Relaxed crystal structures

Sb2O3 (P212121), relaxed in r2SCAN:
{"group": "P2_12_12_1", "cell": {"a": 7.612, "b": 7.719, "c": 11.809}, "sites": [["Sb", "4a", 0.0079, 0.0119, 0.243], ["Sb", "4a", 0.0377, 0.566, 0.7617], ["Sb", "4a", 0.2312, 0.2421, 0.0168], ["Sb", "4a", 0.222, 0.2904, 0.4851], ["O", "4a", 0.0146, 0.3598, 0.3922], ["O", "4a", 0.0654, 0.6848, 0.614], ["O", "4a", 0.0613, 0.2188, 0.1432], ["O", "4a", 0.1358, 0.7649, 0.8504], ["O", "4a", 0.1556, 0.4831, 0.9905], ["O", "4a", 0.2555, 0.4275, 0.7474]]}

YSbO4 (P2/c), relaxed in r2SCAN:
{"group": "P2/c", "cell": {"a": 5.139, "b": 5.572, "c": 5.329, "beta": 96.87}, "sites": [["Y", "2e", 0, 0.791, 0.25], ["Sb", "2f", 0.5, 0.3255, 0.25], ["O", "4g", 0.2796, 0.4233, 0.5259], ["O", "4g", 0.2452, 0.099, 0.1048]]}

Zr2Sb2O7 (Cc), relaxed in r2SCAN:
{"group": "Cc", "cell": {"a": 11.105, "b": 10.934, "c": 7.908, "beta": 134.47}, "sites": [["Zr", "4a", 0, 0.0124, 0], ["Zr", "4a", 0.239, 0.2534, 0.479], ["Sb", "4a", 0.3028, 0.2885, 0.0049], ["Sb", "4a", 0.4422, 0.0449, 0.8998], ["O", "4a", 0.1865, 0.1187, 0.2654], ["O", "4a", 0.2077, 0.109, 0.6433], ["O", "4a", 0.3142, 0.361, 0.7824], ["O", "4a", 0.3199, 0.3709, 0.3912], ["O", "4a", 0.4736, 0.1558, 0.1241], ["O", "4a", 0.4743, 0.4223, 0.2235], ["O", "4a", 0.4964, 0.1751, 0.778]]}

Zr2Sb2O7 (C2/c), relaxed in r2SCAN:
{"group": "C2/c", "cell": {"a": 20.192, "b": 5.291, "c": 5.553, "beta": 93.65}, "sites": [["Zr", "8f", 0.1934, 0.2112, 0.2367], ["Sb", "8f", 0.0568, 0.272, 0.5223], ["O", "4e", 0, 0.0833, 0.25], ["O", "8f", 0.114, 0.5629, 0.7775], ["O", "8f", 0.1359, 0.04, 0.5278], ["O", "8f", 0.2405, 0.4961, 0.0323]]}

YSbO3 (Pnma), relaxed in r2SCAN:
{"group": "Pnma", "cell": {"a": 6.353, "b": 8.282, "c": 5.609}, "sites": [["Y", "4b", 0, 0, 0.5], ["Sb", "4c", -0.0113, 0.25, 0.9815], ["O", "4c", 0.0475, 0.25, 0.3298], ["O", "8d", 0.1761, 0.0713, 0.857]]}

Y9Sb7O24 (R3m), relaxed in r2SCAN:
{"group": "R3m", "cell": {"a": 15.214, "c": 9.264}, "sites": [["Y", "9b", 0.1644, 0.8356, 0], ["Y", "18c", 0.0033, 0.2565, 0.6623], ["Sb", "3a", 0, 0, 0.6479], ["Sb", "9b", 0.0969, 0.9031, 0.3563], ["Sb", "9b", 0.2448, 0.7552, 0.6441], ["O", "9b", 0.1006, 0.8994, 0.5688], ["O", "9b", 0.1656, 0.8344, 0.2632], ["O", "9b", 0.1808, 0.8192, 0.77], ["O", "9b", 0.2655, 0.7345, 0.4159], ["O", "18c", 0.0924, 0.4162, 0.0664], ["O", "18c", 0.0999, 0.4264, 0.5771]]}

Y9Sb7O24 (R3m), relaxed in r2SCANh:
{"group": "R3m", "cell": {"a": 15.179, "c": 9.243}, "sites": [["Y", "9b", 0.1645, 0.8355, 0], ["Y", "18c", 0.0035, 0.2566, 0.6623], ["Sb", "3a", 0, 0, 0.6484], ["Sb", "9b", 0.097, 0.903, 0.3564], ["Sb", "9b", 0.2448, 0.7552, 0.6441], ["O", "9b", 0.1007, 0.8993, 0.5684], ["O", "9b", 0.1656, 0.8344, 0.2634], ["O", "9b", 0.1808, 0.8192, 0.7697], ["O", "9b", 0.2658, 0.7342, 0.4166], ["O", "18c", 0.0923, 0.4163, 0.0664], ["O", "18c", 0.1002, 0.4266, 0.5772]]}

Zr2Sb2O7 (P42/ncm), relaxed in r2SCAN:
{"group": "P4_2/ncm", "origin": 2, "cell": {"a": 10.484, "c": 5.082}, "sites": [["Zr", "8h", 0.1286, 0.8714, 0], ["Sb", "8i", 0.1333, 0.1333, 0.4758], ["O", "4b", 0.75, 0.25, 0.75], ["O", "8i", 0.0538, 0.0538, 0.1716], ["O", "16j", 0.1938, 0.9771, 0.6627]]}

Y9Sb7O24 (R3), relaxed in r2SCAN:
{"group": "R3", "cell": {"a": 15.227, "c": 9.461}, "sites": [["Y", "9b", 0.1692, 0.3514, 0.8333], ["Y", "9b", 0.7689, 0.0047, 0.4718], ["Y", "9b", 0.2384, 0.9998, 0.5388], ["Sb", "9b", 0.117, 0.1906, 0.1282], ["Sb", "9b", 0.9076, 0.8144, 0.8538], ["Sb", "3a", 0, 0, 0.5601], ["O", "9b", 0.867, 0.0851, 0.6538], ["O", "9b", 0.0728, 0.9382, 0.4652], ["O", "9b", 0.7938, 0.9507, 0.9149], ["O", "9b", 0.1491, 0.0808, 0.1158], ["O", "9b", 0.183, 0.3359, 0.5826], ["O", "9b", 0.8384, 0.7089, 0.3918], ["O", "9b", 0.064, 0.6563, 0.8864], ["O", "9b", 0.9505, 0.3234, 0.0954]]}

Y9Sb7O24 (Cmm2), relaxed in r2SCAN:
{"group": "Cmm2", "cell": {"a": 15.166, "b": 15.159, "c": 10.745}, "sites": [["Y", "4e", 0, 0.2523, 0.747], ["Y", "4d", 0.2456, 0, 0.7533], ["Y", "4e", 0, 0.2464, 0.2458], ["Y", "8f", 0.1238, 0.1292, 0.503], ["Y", "8f", 0.3784, 0.1262, -0.0065], ["Y", "4c", 0.25, 0.25, 0.2552], ["Y", "4c", 0.25, 0.25, 0.7513], ["Sb", "4d", 0.2566, 0, 0.2562], ["Sb", "2a", 0, 0, 0.2701], ["Sb", "2a", 0, 0, 0.7143], ["Sb", "8f", 0.1397, 0.1378, 0.003], ["Sb", "2b", 0, 0.5, 0.768], ["Sb", "2b", 0, 0.5, 0.2045], ["Sb", "8f", 0.3571, 0.1391, 0.5016], ["O", "4d", 0.1353, 0, 0.3348], ["O", "4e", 0, 0.1093, 0.3716], ["O", "4d", 0.1155, 0, 0.621], ["O", "4e", 0, 0.1263, 0.6427], ["O", "8f", 0.2399, 0.1028, 0.1371], ["O", "8f", 0.1347, 0.2425, 0.1161], ["O", "8f", 0.2447, 0.1261, 0.8922], ["O", "8f", 0.1144, 0.2372, 0.875], ["O", "4d", 0.3955, 0, 0.0956], ["O", "4e", 0, 0.3672, 0.1364], ["O", "4d", 0.3749, 0, 0.8409], ["O", "4e", 0, 0.3822, 0.8613], ["O", "8f", 0.2491, 0.1439, 0.397], ["O", "8f", 0.1079, 0.2626, 0.3754], ["O", "8f", 0.2553, 0.1178, 0.6338], ["O", "8f", 0.1254, 0.2582, 0.6189]]}
